Relaxed point defects in SiGeZn2Li2Ag2O8 (P21)

Each is one defect in a periodic cell, named by the atoms that it adds and removes. Nearby atoms may have rearranged, and its site needn't be the most stable one. Unless it was free, the lattice is the bulk crystal's, which may come from another functional.

O in place of one Ge atom (Ag16Ge7Li16O65Si8Zn16, charge -1, atomic moments summing to 0.9 μB), loosely relaxed in r2SCAN:
128
Lattice="6.8159 0 10.4476 6.8824 0 -10.4431 6.8492 10.6944 0.0023" pbc="T T T"
O 12.502 8.91 -9.908
O 8.803 1.695 -8.342
Li 11.919 8.764 -7.966
O 10.357 4.065 -7.914
Ag 6.762 0.888 -7.762
Li 8.524 3.523 -7.664
O 11.691 7.029 -7.104
O 13.734 9.36 -6.988
Ag 10.361 5.374 -6.337
O 10.257 1.268 -5.878
O 8.209 3.684 -5.694
Li 8.537 7.12 -5.371
Ag 10.394 9.565 -5.351
Si 13.802 9.698 -5.38
Zn 12.249 7.159 -5.281
O 6.957 0.632 -5.177
O 13.81 5.925 -5.155
Zn 8.568 1.851 -5.088
Li 5.195 1.753 -5.033
Si 6.878 4.352 -5.036
O 15.104 8.94 -4.732
O 10.352 6.684 -4.576
O 12.505 9.01 -4.649
O 13.693 4.001 -3.363
O 6.822 4.086 -3.409
O 11.664 1.802 -3.1
O 4.798 1.863 -3.123
O 8.836 1.853 -3.125
Ge 10.301 6.341 -2.826
Zn 8.573 8.984 -2.765
Li 12.028 9.011 -2.776
Zn 15.373 9.001 -2.775
Ag 13.696 6.337 -2.703
Ag 6.804 6.359 -2.663
O 10.267 9.992 -2.668
O 17.103 9.968 -2.662
Ag 6.821 1.042 -2.535
O 10.308 4.61 -2.516
Ge 10.231 1.034 -2.415
Ge 3.391 1.056 -2.414
Zn 12.009 3.64 -2.447
Zn 5.177 3.675 -2.407
Li 8.535 3.653 -2.447
O 8.874 7.136 -2.135
O 11.682 7.205 -2.115
O 15.702 7.188 -2.074
O 13.703 9.434 -1.837
O 3.362 1.315 -0.653
O 10.202 1.279 -0.647
O 12.357 3.541 -0.485
O 5.511 3.587 -0.465
O 8.127 3.562 -0.508
O 14.976 3.601 -0.442
Li 8.571 7.064 -0.192
Zn 12.026 7.092 -0.167
Li 15.284 7.14 -0.16
Si 6.904 9.638 -0.163
Si 13.689 9.717 -0.219
O 13.613 5.926 -0.097
Ag 17.23 9.611 -0.128
O 6.808 0.645 0.012
O 6.867 5.906 -0.03
Ag 10.302 9.658 -0.049
O 13.71 0.573 0.058
Ag 10.235 4.238 0.103
Zn 5.254 7.008 0.068
Zn 1.62 1.747 0.156
Li 5.115 1.734 0.187
Zn 8.466 1.722 0.155
Li 11.981 1.714 0.184
Si 6.837 4.276 0.202
Si 13.641 4.308 0.187
Ag 3.416 4.337 0.316
O 15.01 9.042 0.439
O 8.217 8.917 0.5
O 12.406 8.952 0.463
O 10.314 6.642 0.67
O 17.076 7.213 0.667
O 16.269 6.386 1.553
O 6.872 3.984 1.815
O 13.639 4.065 1.814
O 4.84 1.61 2.085
O 8.818 1.822 2.108
O 11.635 1.839 2.1
Zn 15.39 9.044 2.346
Ge 10.258 6.36 2.428
Li 12.02 8.971 2.436
Ag 13.626 6.351 2.536
Zn 8.484 8.927 2.465
Ag 6.659 6.294 2.574
O 10.208 9.883 2.621
O 17.096 9.977 2.606
Ag 6.859 0.941 2.746
O 10.286 4.599 2.668
Ge 3.365 0.964 2.812
Ge 10.237 1.042 2.827
Zn 5.263 3.453 2.815
Li 8.519 3.625 2.839
Zn 12.016 3.649 2.803
O 15.704 7.158 2.756
O 8.792 7.076 3.103
O 11.641 7.182 3.179
O 13.759 9.332 3.441
O 10.228 1.319 4.587
O 12.38 3.619 4.744
O 5.556 3.587 4.755
O 8.171 3.583 4.799
Li 8.577 7.057 5.074
Zn 12.042 7.073 5.12
Si 13.751 9.637 5.059
O 13.695 5.984 5.174
Ag 10.366 9.619 5.155
O 6.868 0.567 5.286
Zn 8.475 1.717 5.393
Li 5.079 1.807 5.421
Ag 10.261 4.273 5.378
Si 6.84 4.29 5.459
O 15.071 8.93 5.723
O 12.461 8.907 5.758
O 10.35 6.62 5.992
O 8.789 1.849 7.34
Li 12.03 8.971 7.707
Ge 10.281 6.399 7.767
Ag 6.782 0.986 7.963
Li 8.487 3.647 8.088
O 10.266 4.648 8.065
O 11.664 7.207 8.526
O 13.734 9.377 8.658

Li in place of one O atom (Ag16Ge8Li17O63Si8Zn16, charge +1), loosely relaxed in r2SCAN:
128
Lattice="6.8159 0 10.4476 6.8824 0 -10.4431 6.8492 10.6944 0.0023" pbc="T T T"
O 12.492 8.886 -9.953
O 8.888 1.962 -8.408
Li 12.086 9.038 -8.021
Ge 10.447 6.258 -7.852
Ag 6.829 1.005 -7.717
Li 8.144 3.503 -7.573
O 11.792 7.313 -7.281
O 13.807 9.464 -7.022
Ag 10.194 4.552 -6.063
O 10.234 1.374 -5.885
O 8.14 3.603 -5.631
Li 8.591 7.106 -5.4
Zn 12.113 7.118 -5.35
Si 13.791 9.698 -5.393
Ag 10.387 9.577 -5.332
O 13.714 5.94 -5.245
O 6.898 0.628 -5.139
Li 5.153 1.755 -4.979
Zn 8.517 1.76 -4.996
Si 6.814 4.328 -4.971
O 12.492 8.967 -4.711
O 15.101 8.965 -4.734
O 10.365 6.554 -4.61
O 6.779 4.059 -3.352
O 13.638 4.088 -3.324
O 8.816 1.811 -3.061
O 11.644 1.813 -3.08
O 4.806 1.871 -3.042
Ge 10.319 6.337 -2.842
Zn 8.585 9.012 -2.786
Li 12.072 8.996 -2.782
Zn 15.423 9.001 -2.787
Ag 6.926 6.39 -2.723
Ag 13.788 6.423 -2.73
O 17.143 9.959 -2.663
Ag 6.786 0.963 -2.513
O 10.244 4.608 -2.496
O 10.285 10.018 -2.54
Ge 10.238 1.016 -2.372
Li 8.486 3.628 -2.4
Zn 11.945 3.65 -2.433
Ge 3.385 1.086 -2.348
Zn 5.156 3.684 -2.315
O 11.729 7.176 -2.151
O 8.934 7.19 -2.134
O 15.794 7.19 -2.053
O 13.786 9.398 -1.786
O 10.217 1.242 -0.606
O 3.356 1.432 -0.583
O 8.021 3.502 -0.472
O 14.848 3.539 -0.468
O 12.242 3.564 -0.469
O 5.39 3.572 -0.327
Li 8.576 7.064 -0.212
Zn 12.032 7.087 -0.201
Si 6.895 9.636 -0.174
Si 13.781 9.637 -0.16
Ag 16.443 4.915 -0.133
O 6.853 5.89 -0.072
O 13.631 5.916 -0.087
Zn 5.267 7.043 -0.111
Li 15.328 7.188 -0.149
Ag 10.351 9.568 -0.101
Ag 17.216 9.552 -0.095
O 6.925 0.555 0.121
O 13.646 0.558 0.122
Li 5.367 1.556 0.091
Zn 1.51 1.666 0.107
Ag 10.112 4.288 0.104
Zn 8.525 1.723 0.228
Li 11.924 1.722 0.235
Si 6.772 4.283 0.233
Si 13.528 4.303 0.192
O 8.222 8.945 0.491
O 12.462 8.914 0.484
O 15.082 8.922 0.516
Li 3.816 2.899 0.669
O 10.323 6.657 0.651
O 17.284 6.593 0.793
O 13.529 4.082 1.818
O 6.849 4.082 1.867
O 4.738 1.97 2.053
O 8.795 1.863 2.18
O 11.632 1.853 2.159
Ge 10.32 6.409 2.415
Zn 8.558 9.019 2.437
Li 12.099 8.979 2.425
Ag 6.86 6.419 2.507
Ag 13.858 6.351 2.515
Zn 15.455 8.983 2.463
O 10.271 10.048 2.526
O 17.13 10.01 2.579
O 10.233 4.658 2.694
Ag 6.745 1.031 2.761
Ge 3.36 1.097 2.809
Zn 11.911 3.671 2.847
Ge 10.218 1.059 2.867
Zn 5.329 3.655 2.942
Li 8.511 3.672 2.873
O 8.913 7.213 3.123
O 11.767 7.169 3.1
O 15.81 7.193 3.141
O 13.779 9.441 3.407
O 10.203 1.31 4.633
O 8.09 3.59 4.827
O 12.34 3.601 4.775
O 5.483 3.57 4.856
Li 8.558 7.089 5.033
Si 13.75 9.681 5.035
Zn 12.073 7.084 5.052
Ag 10.348 9.633 5.127
O 13.683 5.946 5.206
O 6.834 0.611 5.288
Zn 8.458 1.729 5.419
Ag 10.207 4.254 5.367
Li 5.096 1.74 5.475
Si 6.791 4.329 5.499
O 12.448 8.932 5.689
O 15.067 8.979 5.717
O 10.336 6.657 5.884
O 8.774 1.838 7.379
Ge 10.321 6.416 7.643
Li 12.057 8.985 7.646
Ag 6.75 0.981 7.943
O 10.249 4.655 7.938
Li 8.408 3.621 8.01
O 11.728 7.19 8.381
O 13.745 9.416 8.647

Li in place of one O atom (Ag16Ge8Li17O63Si8Zn16, charge +3), loosely relaxed in r2SCAN:
128
Lattice="6.8159 0 10.4476 6.8824 0 -10.4431 6.8492 10.6944 0.0023" pbc="T T T"
O 12.49 8.914 -9.936
Li 8.977 3.759 -8.815
O 8.706 1.922 -8.351
Ge 10.307 6.388 -7.979
Li 12.035 8.927 -7.988
Ag 6.698 0.629 -7.913
O 10.275 4.625 -7.72
O 11.732 7.158 -7.289
Li 7.59 3.024 -7.195
O 13.743 9.278 -6.986
O 6.177 3.341 -5.988
O 10.031 1.775 -5.857
Li 8.579 7.118 -5.399
Si 13.707 9.538 -5.364
Zn 12.045 6.993 -5.346
Ag 10.344 9.651 -5.304
O 13.718 5.95 -5.247
O 6.835 0.477 -5.14
Ag 10.164 4.112 -5.146
Li 5.245 1.61 -5.032
Si 6.298 4.514 -4.91
Zn 8.537 1.224 -4.838
O 12.396 8.838 -4.703
O 15.039 8.892 -4.67
O 10.297 6.459 -4.599
O 6.695 4.086 -3.424
O 13.681 4.05 -3.37
O 4.808 1.794 -3.135
O 11.639 1.793 -3.081
O 8.791 1.816 -3.034
Ge 10.316 6.301 -2.818
Li 12.045 8.941 -2.764
Zn 8.57 8.967 -2.778
Ag 13.758 6.38 -2.741
Zn 15.371 8.952 -2.714
O 17.075 9.973 -2.697
O 10.274 4.542 -2.562
Ag 6.932 6.418 -2.64
O 10.282 9.942 -2.631
Ge 3.397 1.001 -2.397
Li 8.488 3.627 -2.396
Zn 12.025 3.625 -2.447
Ag 6.76 1.015 -2.333
Ge 10.234 1.021 -2.34
Zn 5.151 3.523 -2.316
O 8.934 7.136 -2.093
O 11.718 7.119 -2.109
O 15.783 7.121 -2.061
O 13.734 9.392 -1.76
O 3.38 1.299 -0.634
O 10.204 1.264 -0.584
O 8.108 3.562 -0.455
O 12.416 3.556 -0.49
O 5.499 3.572 -0.42
O 15.083 3.64 -0.368
Ag 3.489 4.607 -0.275
Li 8.591 7.035 -0.151
Zn 12.042 7.077 -0.158
Li 15.392 7.114 -0.158
Si 6.913 9.629 -0.176
O 13.686 5.955 -0.066
Zn 5.234 7.078 -0.119
Ag 10.33 9.573 -0.069
Si 13.722 9.655 -0.135
Ag 10.242 4.218 0.033
O 6.84 5.926 -0.044
Ag 17.18 9.586 -0.013
O 6.831 0.585 0.127
O 13.706 0.566 0.074
Zn 1.608 1.667 0.062
Zn 8.458 1.716 0.225
Li 11.988 1.706 0.162
Si 6.823 4.31 0.233
Si 13.683 4.341 0.166
Li 5.104 1.723 0.269
O 8.234 8.939 0.518
O 12.4 8.923 0.512
O 15.034 8.939 0.533
O 10.363 6.469 0.706
O 17.163 6.663 0.699
O 13.706 4.078 1.804
O 6.82 4.058 1.853
O 11.662 1.829 2.075
O 4.699 1.903 2.149
O 8.822 1.891 2.159
Ag 13.692 6.46 2.432
Li 12.044 9.135 2.448
Ag 6.88 6.363 2.529
Ge 10.347 6.413 2.483
Zn 8.55 9.002 2.467
Zn 15.38 9.031 2.479
Zn 11.97 3.654 2.622
O 17.105 10.008 2.629
Ag 6.747 1.109 2.778
Ge 10.237 1.078 2.836
Zn 5.17 3.71 2.84
O 10.143 10.133 2.846
Ge 3.258 1.214 2.876
Li 8.488 3.666 2.899
O 10.418 4.699 3.027
O 8.901 7.184 3.123
O 15.703 7.188 3.147
O 11.721 7.345 3.087
O 13.742 9.487 3.441
O 10.295 1.425 4.585
O 5.58 3.575 4.751
O 8.237 3.679 4.852
Li 8.515 7.079 5.036
Zn 11.972 7.355 5.019
O 13.465 6.008 5.129
Si 13.761 9.751 5.062
Ag 10.25 9.719 5.211
O 6.924 0.679 5.307
Ag 10.441 4.337 5.334
Zn 8.543 1.798 5.411
Si 6.854 4.328 5.45
Li 5.209 1.791 5.468
O 15.035 8.957 5.726
O 12.417 9.098 5.746
O 10.305 6.761 5.845
O 8.808 1.835 7.376
O 10.338 4.621 7.631
Ge 10.314 6.432 7.589
Li 12.034 9.02 7.682
Ag 6.788 0.953 7.911
Li 8.461 3.626 8.011
O 11.716 7.173 8.361
O 13.743 9.374 8.655

Li in place of one O atom (Ag16Ge8Li17O63Si8Zn16, charge +2, atomic moments summing to 0.7 μB), loosely relaxed in r2SCAN:
128
Lattice="6.8159 0 10.4476 6.8824 0 -10.4431 6.8492 10.6944 0.0023" pbc="T T T"
O 12.488 8.908 -9.934
Li 8.974 3.763 -8.83
O 8.721 1.913 -8.356
Ge 10.308 6.391 -7.96
Li 12.039 8.923 -7.991
Ag 6.689 0.643 -7.901
O 10.276 4.625 -7.714
O 11.744 7.15 -7.28
Li 7.661 3.04 -7.2
O 13.748 9.283 -6.986
O 6.321 3.286 -5.985
O 10.048 1.739 -5.86
Li 8.547 7.074 -5.387
Si 13.711 9.545 -5.364
Zn 12.055 6.992 -5.336
Ag 10.338 9.637 -5.304
O 13.727 5.95 -5.25
O 6.833 0.477 -5.133
Ag 10.187 4.109 -5.124
Li 5.26 1.653 -5.036
Zn 8.508 1.285 -4.852
Si 6.195 4.487 -4.894
O 12.402 8.838 -4.703
O 15.041 8.898 -4.671
O 10.305 6.476 -4.599
O 6.764 4.059 -3.427
O 13.685 4.055 -3.372
O 4.806 1.808 -3.123
O 11.644 1.809 -3.083
O 8.802 1.82 -3.039
Ge 10.308 6.314 -2.82
Zn 8.562 8.967 -2.779
Li 12.044 8.957 -2.766
Ag 6.898 6.362 -2.698
Ag 13.77 6.38 -2.728
Zn 15.37 8.987 -2.717
O 17.088 9.984 -2.692
O 10.28 4.553 -2.568
O 10.271 9.953 -2.635
Ge 3.397 1.015 -2.398
Zn 5.132 3.604 -2.398
Li 8.479 3.639 -2.416
Zn 12.028 3.64 -2.441
Ge 10.242 1.031 -2.343
Ag 6.76 1.055 -2.328
O 8.911 7.135 -2.111
O 11.716 7.131 -2.117
O 15.761 7.18 -2.033
O 13.727 9.419 -1.76
O 3.367 1.292 -0.631
O 10.211 1.269 -0.586
O 5.511 3.564 -0.471
O 8.122 3.566 -0.462
O 12.402 3.566 -0.488
O 15.066 3.631 -0.36
Ag 3.511 4.624 -0.229
Li 8.57 7.046 -0.178
Zn 12.054 7.087 -0.164
Si 6.903 9.633 -0.175
O 6.836 5.924 -0.057
O 13.679 5.952 -0.051
Zn 5.229 7.072 -0.13
Li 15.383 7.12 -0.138
Ag 10.33 9.58 -0.077
Si 13.722 9.67 -0.134
Ag 17.18 9.582 -0.038
O 6.836 0.598 0.135
O 13.691 0.569 0.078
Zn 1.596 1.669 0.06
Ag 10.236 4.251 0.07
Li 5.101 1.742 0.246
Zn 8.467 1.728 0.222
Li 11.975 1.733 0.185
Si 6.819 4.302 0.203
Si 13.671 4.335 0.18
O 8.226 8.947 0.514
O 12.406 8.932 0.513
O 15.033 8.95 0.531
O 10.345 6.562 0.667
O 17.161 6.685 0.722
O 6.811 4.05 1.827
O 13.708 4.066 1.812
O 11.657 1.848 2.099
O 4.704 1.902 2.14
O 8.814 1.872 2.161
Ge 10.338 6.411 2.441
Ag 6.885 6.348 2.514
Ag 13.693 6.387 2.507
Zn 8.55 8.998 2.461
Zn 15.385 9.027 2.475
Li 12.045 9.093 2.457
O 17.112 10.001 2.606
Ag 6.742 1.089 2.773
Ge 10.239 1.07 2.836
Zn 5.172 3.708 2.83
Zn 12.002 3.653 2.762
O 10.362 4.668 2.83
O 10.156 10.118 2.817
Ge 3.269 1.196 2.868
Li 8.506 3.669 2.873
O 8.899 7.182 3.113
O 11.709 7.307 3.107
O 15.706 7.195 3.158
O 13.745 9.478 3.434
O 10.285 1.376 4.592
O 5.603 3.566 4.737
O 8.255 3.68 4.855
Li 8.526 7.078 5.034
O 13.532 5.97 5.136
Zn 11.991 7.25 5.055
Si 13.754 9.724 5.058
Ag 10.259 9.676 5.192
O 6.917 0.655 5.311
Ag 10.468 4.324 5.323
Zn 8.54 1.789 5.41
Si 6.867 4.329 5.448
Li 5.197 1.782 5.459
O 15.031 8.941 5.726
O 12.414 9.051 5.726
O 10.274 6.775 5.885
O 8.8 1.841 7.376
Ge 10.28 6.444 7.627
Li 12.033 9.007 7.666
O 10.245 4.661 7.817
Ag 6.788 0.958 7.912
Li 8.468 3.642 8.033
O 11.701 7.197 8.367
O 13.735 9.382 8.655

Li in place of one Si atom (Ag16Ge8Li17O64Si7Zn16, charge -3), loosely relaxed in r2SCAN:
128
Lattice="6.8159 0 10.4476 6.8824 0 -10.4431 6.8492 10.6944 0.0023" pbc="T T T"
O 12.484 8.89 -9.96
O 8.895 1.811 -8.301
Ge 10.354 6.404 -7.976
Li 12.093 9.031 -8.019
O 10.335 4.664 -7.66
Ag 6.827 1.262 -7.608
Li 8.536 3.644 -7.572
O 11.775 7.233 -7.317
O 13.784 9.472 -7.049
O 10.244 1.268 -5.84
O 8.125 3.56 -5.602
Li 8.555 7.07 -5.426
Zn 12.115 7.066 -5.357
Si 13.761 9.682 -5.422
O 13.7 5.911 -5.343
Ag 10.351 9.572 -5.342
O 6.864 0.6 -5.121
Ag 10.257 4.259 -5.084
Zn 8.502 1.719 -5.036
Li 5.093 1.761 -5.013
Si 6.793 4.289 -4.996
O 12.469 8.928 -4.765
O 15.062 8.946 -4.756
O 10.34 6.739 -4.596
O 13.635 3.998 -3.484
O 6.776 4.067 -3.357
O 8.812 1.837 -3.085
O 11.63 1.806 -3.144
O 4.754 1.862 -3.098
Ag 6.927 6.38 -2.764
Ge 10.337 6.43 -2.835
Zn 8.545 9.035 -2.78
Li 12.101 8.961 -2.811
Zn 15.37 8.999 -2.803
O 10.246 4.662 -2.693
O 10.295 9.952 -2.725
O 17.108 9.96 -2.71
Ag 6.762 1.096 -2.468
Ge 3.369 1.007 -2.395
Ge 10.237 1.021 -2.411
Zn 5.113 3.675 -2.369
Li 8.498 3.666 -2.428
Zn 11.996 3.659 -2.36
Ag 13.818 5.813 -2.183
O 8.909 7.204 -2.11
O 11.747 7.201 -2.121
O 15.768 7.211 -2.125
O 13.754 9.47 -1.814
O 15.033 3.382 -0.761
O 3.38 1.166 -0.629
O 10.158 1.184 -0.639
O 12.15 3.439 -0.521
O 8.088 3.608 -0.474
O 5.441 3.638 -0.449
Zn 5.237 7.061 -0.175
Li 8.573 7.056 -0.202
Li 15.352 7.238 -0.178
Si 6.906 9.657 -0.161
Si 13.722 9.74 -0.192
O 6.85 5.948 -0.063
Zn 12.085 7.08 -0.125
Ag 10.308 9.529 -0.136
Ag 17.233 9.586 -0.099
O 6.823 0.676 0.035
Ag 16.413 4.712 -0.018
O 13.767 6.262 0.01
Ag 10.25 4.183 0.073
O 13.722 0.553 0.186
Zn 1.633 1.827 0.214
Li 5.056 1.792 0.19
Zn 8.473 1.76 0.153
Si 6.771 4.323 0.185
Li 13.634 4.266 0.218
Li 11.985 1.778 0.259
O 8.196 8.885 0.493
O 12.425 9.031 0.488
O 15.062 9.08 0.484
O 17.222 6.639 0.693
O 10.304 6.682 0.652
O 6.787 4.074 1.812
O 4.808 1.809 2.124
O 8.769 1.831 2.112
O 11.581 1.826 2.141
O 13.725 3.888 2.078
Ag 13.803 6.116 2.328
Ge 10.316 6.395 2.407
Zn 8.542 9.012 2.432
Li 12.072 8.955 2.397
Zn 15.353 8.986 2.423
Ag 6.902 6.378 2.479
O 10.284 9.941 2.597
O 17.078 9.964 2.579
Ag 6.786 0.969 2.729
Zn 5.124 3.651 2.749
Zn 12.009 3.724 2.745
O 10.241 4.648 2.726
Ge 3.404 1.007 2.839
Ge 10.185 1.033 2.825
Li 8.48 3.641 2.788
O 8.901 7.197 3.126
O 11.746 7.18 3.089
O 15.746 7.206 3.131
O 13.722 9.384 3.427
O 10.149 1.273 4.59
O 8.073 3.547 4.703
O 5.472 3.554 4.687
O 12.291 3.579 4.805
Zn 12.076 7.048 5.012
Li 8.526 7.079 5.036
Si 13.712 9.647 5.05
Ag 10.331 9.553 5.113
O 13.673 5.917 5.202
O 6.796 0.571 5.28
Ag 10.16 4.284 5.294
Li 5.123 1.717 5.434
Zn 8.405 1.697 5.38
Si 6.768 4.294 5.356
O 12.431 8.886 5.719
O 15.025 8.939 5.719
O 10.315 6.738 5.835
O 8.767 1.735 7.292
Ge 10.29 6.436 7.59
Li 12.05 9.019 7.645
O 10.268 4.666 7.737
Li 8.515 3.567 7.904
Ag 6.75 1.344 8.31
O 11.714 7.195 8.333
O 13.729 9.456 8.656

Li in place of one Si atom (Ag16Ge8Li17O64Si7Zn16, charge -2, atomic moments summing to 0.9 μB), loosely relaxed in r2SCAN:
128
Lattice="6.8159 0 10.4476 6.8824 0 -10.4431 6.8492 10.6944 0.0023" pbc="T T T"
O 12.486 8.898 -9.967
O 8.866 1.834 -8.323
Ge 10.368 6.414 -7.981
Li 12.102 9.034 -8.026
Ag 6.828 1.235 -7.653
O 10.326 4.676 -7.663
Li 8.554 3.648 -7.578
O 11.782 7.242 -7.315
O 13.782 9.488 -7.053
O 10.23 1.281 -5.854
O 8.116 3.547 -5.631
Li 8.582 7.084 -5.43
Zn 12.13 7.072 -5.358
Si 13.76 9.69 -5.423
O 13.709 5.92 -5.331
Ag 10.356 9.589 -5.332
O 6.857 0.609 -5.13
Ag 10.239 4.253 -5.085
Li 5.1 1.748 -5.012
Zn 8.496 1.714 -5.037
Si 6.789 4.295 -5.037
O 12.47 8.934 -4.764
O 15.062 8.954 -4.757
O 10.362 6.74 -4.584
O 13.622 4.032 -3.447
O 6.769 4.127 -3.394
O 8.8 1.833 -3.088
O 11.62 1.784 -3.145
O 4.766 1.856 -3.102
Ag 6.934 6.397 -2.769
Ge 10.358 6.403 -2.829
Li 12.111 8.93 -2.808
Zn 8.56 9.025 -2.786
Zn 15.361 8.974 -2.806
O 10.246 4.639 -2.695
O 10.315 9.936 -2.711
O 17.091 9.943 -2.703
Ag 6.762 1.064 -2.47
Ge 3.386 0.994 -2.403
Ge 10.218 1.005 -2.415
Zn 11.98 3.618 -2.357
Zn 5.127 3.673 -2.386
Li 8.484 3.666 -2.436
O 11.801 7.122 -2.101
O 8.939 7.196 -2.112
O 15.736 7.168 -2.112
Ag 13.846 5.779 -2.033
O 13.752 9.439 -1.804
O 15.025 3.415 -0.741
O 3.386 1.177 -0.638
O 10.156 1.189 -0.646
O 12.146 3.48 -0.504
O 5.435 3.649 -0.462
O 8.075 3.602 -0.481
Zn 5.248 7.068 -0.181
Li 8.571 7.058 -0.205
Si 6.908 9.656 -0.173
Si 13.728 9.729 -0.185
O 6.853 5.952 -0.071
Zn 12.056 7.104 -0.108
Li 15.401 7.24 -0.137
Ag 10.312 9.547 -0.119
Ag 17.235 9.591 -0.1
O 6.825 0.662 0.04
Ag 16.486 4.684 -0.026
Ag 10.222 4.181 0.067
O 13.723 0.56 0.151
Zn 1.64 1.809 0.166
Li 5.063 1.804 0.187
Zn 8.469 1.76 0.152
Li 11.969 1.778 0.222
Li 13.635 4.229 0.237
Si 6.765 4.329 0.181
O 13.753 6.253 0.176
O 8.2 8.893 0.487
O 12.431 9.013 0.495
O 15.065 9.063 0.492
O 17.232 6.639 0.688
O 10.297 6.674 0.656
O 6.775 4.078 1.809
O 4.791 1.829 2.121
O 8.778 1.838 2.111
O 11.601 1.838 2.134
O 13.686 4.026 2.119
Ag 13.822 6.127 2.364
Ge 10.304 6.401 2.412
Zn 8.535 9.021 2.428
Li 12.057 8.976 2.41
Zn 15.375 9.025 2.433
Ag 6.909 6.373 2.483
O 10.271 9.963 2.581
O 17.099 9.98 2.567
Ag 6.777 0.984 2.728
O 10.221 4.655 2.732
Ge 3.381 1.028 2.826
Ge 10.195 1.044 2.822
Li 8.459 3.647 2.803
Zn 5.124 3.661 2.769
Zn 11.952 3.703 2.768
O 8.902 7.214 3.133
O 11.755 7.17 3.074
O 15.742 7.214 3.105
O 13.728 9.381 3.419
O 10.157 1.285 4.584
O 8.067 3.549 4.735
O 5.47 3.568 4.709
O 12.287 3.563 4.787
Li 8.522 7.085 5.037
Zn 12.061 7.053 5.013
Si 13.716 9.645 5.044
O 13.673 5.909 5.068
Ag 10.329 9.571 5.112
O 6.799 0.57 5.272
Ag 10.159 4.275 5.306
Li 5.117 1.717 5.426
Zn 8.408 1.695 5.378
Si 6.765 4.308 5.385
O 12.43 8.886 5.709
O 15.031 8.938 5.713
O 10.308 6.737 5.842
O 8.776 1.719 7.294
Ge 10.28 6.42 7.593
Li 12.042 9.012 7.638
O 10.263 4.652 7.743
Li 8.519 3.541 7.908
Ag 6.748 1.279 8.241
O 11.702 7.188 8.328
O 13.736 9.437 8.645

Li in place of one Ge atom (Ag16Ge7Li17O64Si8Zn16, charge -3), loosely relaxed in r2SCAN:
128
Lattice="6.8159 0 10.4476 6.8824 0 -10.4431 6.8492 10.6944 0.0023" pbc="T T T"
O 12.529 8.921 -9.985
O 8.805 1.731 -8.32
Li 10.325 6.434 -8.09
Li 12.044 8.922 -8.079
O 10.245 4.417 -7.876
Ag 6.749 1.019 -7.695
Li 8.559 3.587 -7.676
O 11.801 7.275 -7.309
O 13.817 9.485 -7.021
O 10.226 1.255 -5.856
O 8.097 3.569 -5.685
Ag 10.153 4.903 -5.706
Ag 10.36 9.313 -5.616
Zn 12.097 7.072 -5.483
Li 8.531 7.132 -5.361
Si 13.774 9.683 -5.392
O 13.742 5.913 -5.192
O 6.896 0.61 -5.107
Li 5.132 1.706 -5.021
Zn 8.523 1.77 -5.049
Si 6.804 4.28 -4.993
O 12.483 8.949 -4.72
O 15.086 8.941 -4.742
O 10.361 6.755 -4.466
O 6.799 3.991 -3.374
O 13.653 3.989 -3.393
O 8.825 1.826 -3.089
O 11.631 1.824 -3.097
O 4.789 1.861 -3.117
Ag 13.716 6.349 -2.766
Zn 8.596 9.014 -2.802
Li 12.054 8.993 -2.83
Zn 15.386 9.002 -2.794
Ag 6.961 6.329 -2.704
Ge 10.341 6.404 -2.735
O 10.302 9.987 -2.659
O 17.126 9.958 -2.688
Ag 6.788 1.033 -2.481
Zn 11.978 3.657 -2.451
O 10.287 4.652 -2.483
Ge 3.389 1.046 -2.415
Ge 10.232 1.012 -2.387
Li 8.517 3.635 -2.421
Zn 5.137 3.672 -2.373
O 15.73 7.182 -2.162
O 8.927 7.215 -2.042
O 11.75 7.221 -2.04
O 13.738 9.422 -1.814
O 3.368 1.307 -0.652
O 10.205 1.233 -0.623
O 8.112 3.537 -0.486
O 12.313 3.543 -0.492
O 14.925 3.549 -0.478
O 5.494 3.586 -0.459
Li 8.567 7.082 -0.152
Li 15.424 7.051 -0.197
Ag 17.179 9.341 -0.173
Si 6.926 9.665 -0.194
Si 13.724 9.677 -0.187
O 6.893 5.907 -0.104
O 13.653 5.898 -0.122
Zn 5.208 6.988 -0.072
Zn 12.091 7.076 -0.104
Ag 10.347 9.626 -0.093
O 6.825 0.608 0.045
O 13.726 0.597 0.057
Ag 10.201 4.227 0.142
Zn 1.647 1.747 0.177
Zn 8.47 1.696 0.168
Li 11.967 1.689 0.196
Li 5.097 1.776 0.215
Si 6.818 4.29 0.19
Si 13.618 4.288 0.166
Ag 3.277 4.545 0.258
O 17.133 6.801 0.455
O 12.422 8.941 0.483
O 8.243 8.957 0.485
O 15.014 8.964 0.485
O 10.337 6.633 0.664
O 6.822 4.043 1.812
O 13.587 4.058 1.798
O 4.8 1.765 2.111
O 8.803 1.879 2.109
O 11.608 1.862 2.103
Ge 10.328 6.377 2.428
Zn 15.418 8.848 2.417
Zn 8.535 8.972 2.446
Li 12.105 8.956 2.438
Ag 6.73 6.411 2.464
O 17.097 10.003 2.465
Ag 14.125 6.161 2.565
O 10.271 9.933 2.586
Zn 5.093 3.705 2.742
O 10.26 4.617 2.68
Ge 3.38 1.01 2.823
Ge 10.201 1.034 2.8
Ag 6.805 1.058 2.772
Li 8.465 3.664 2.829
Zn 11.975 3.658 2.824
O 8.887 7.142 3.109
O 11.794 7.114 3.086
O 15.743 7.252 3.317
O 13.737 9.495 3.415
O 10.188 1.259 4.569
O 5.496 3.581 4.724
O 8.109 3.563 4.768
O 12.303 3.577 4.767
Li 8.537 7.056 5.04
Zn 12.062 7.064 5.041
Si 13.731 9.689 5.04
Ag 10.34 9.564 5.109
O 6.813 0.61 5.348
O 13.639 5.91 5.268
Zn 8.458 1.704 5.381
Li 5.061 1.802 5.413
Si 6.782 4.281 5.424
Ag 10.184 4.258 5.382
O 12.443 8.91 5.695
O 15.041 8.998 5.732
O 10.325 6.649 5.876
O 8.79 1.842 7.333
Li 12.078 8.97 7.64
Ge 10.313 6.412 7.659
O 10.25 4.644 7.885
Ag 6.758 1.035 7.973
Li 8.473 3.649 8.053
O 11.759 7.187 8.306
O 13.769 9.43 8.625
